Relaxed crystal structures

NiPd (R-3m), relaxed in r2SCAN:
{"group": "R-3m", "cell": {"a": 2.667, "c": 25.284}, "sites": [["Ni", "6c", 0, 0, 0.13], ["Pd", "6c", 0, 0, 0.3802]]}

Ni5Pd4 (C2/m), relaxed in r2SCAN:
{"group": "C2/m", "cell": {"a": 4.538, "b": 7.992, "c": 6.364, "beta": 89.18}, "sites": [["Ni", "2a", 0, 0, 0], ["Ni", "4g", 0, 0.3415, 0], ["Ni", "4i", 0.3334, 0, 0.3225], ["Pd", "8j", 0.3295, 0.3357, 0.3222]]}

Ni5Pt4 (C2/m), relaxed in r2SCAN:
{"group": "C2/m", "cell": {"a": 4.585, "b": 7.985, "c": 6.418, "beta": 89.44}, "sites": [["Ni", "2a", 0, 0, 0], ["Ni", "4g", 0, 0.3416, 0], ["Ni", "4i", 0.3318, 0, 0.3249], ["Pt", "8j", 0.3289, 0.3347, 0.319]]}

CoNi3Pt2 (C2/m), relaxed in r2SCAN:
{"group": "C2/m", "cell": {"a": 4.549, "b": 7.887, "c": 8.504, "beta": 100.28}, "sites": [["Ni", "4i", 0.8639, 0, 0.1155], ["Ni", "8j", 0.8766, 0.3385, 0.1152], ["Co", "4i", 0.6208, 0, 0.3662], ["Pt", "8j", 0.6238, 0.3344, 0.362]]}

Ni2Pt (C2/m), relaxed in r2SCAN:
{"group": "C2/m", "cell": {"a": 4.522, "b": 7.855, "c": 8.563, "beta": 100.54}, "sites": [["Ni", "4i", 0.8671, 0, 0.1135], ["Ni", "8j", 0.8752, 0.3361, 0.1139], ["Ni", "4i", 0.6249, 0, 0.3643], ["Pt", "8j", 0.6255, 0.3345, 0.3612]]}

NiPd (C2/m), relaxed in r2SCAN:
{"group": "C2/m", "cell": {"a": 4.602, "b": 7.912, "c": 8.698, "beta": 99.34}, "sites": [["Pd", "4i", 0.8534, 0, 0.1183], ["Ni", "8j", 0.8772, 0.3309, 0.1194], ["Ni", "4i", 0.6228, 0, 0.3724], ["Pd", "8j", 0.6312, 0.3319, 0.3683]]}

Co2Ni8Pt5 (C2/m), relaxed in r2SCAN:
{"group": "C2/m", "cell": {"a": 4.554, "b": 7.844, "c": 10.614, "beta": 98.51}, "sites": [["Pt", "2a", 0, 0, 0], ["Ni", "4g", 0, 0.3349, 0], ["Ni", "4i", 0.4144, 0, 0.1933], ["Ni", "8j", 0.3898, 0.3345, 0.1927], ["Co", "4i", 0.8002, 0, 0.3927], ["Pt", "8j", 0.7937, 0.3345, 0.389]]}

NiPt (P-3m1), relaxed in r2SCAN:
{"group": "P-3m1", "cell": {"a": 5.352, "c": 6.461}, "sites": [["Ni", "1a", 0, 0, 0], ["Ni", "3e", 0.5, 0, 0], ["Ni", "2d", "1/3", "2/3", 0.3213], ["Pt", "6i", 0.8328, 0.1672, 0.3178]]}

Ni2Pt (P21/m), relaxed in r2SCAN:
{"group": "P2_1/m", "cell": {"a": 4.44, "b": 2.66, "c": 6.329, "beta": 89.81}, "sites": [["Ni", "2e", 0.2347, 0.25, 0.0037], ["Ni", "2e", 0.9107, 0.25, 0.6732], ["Pt", "2e", 0.594, 0.25, 0.32]]}
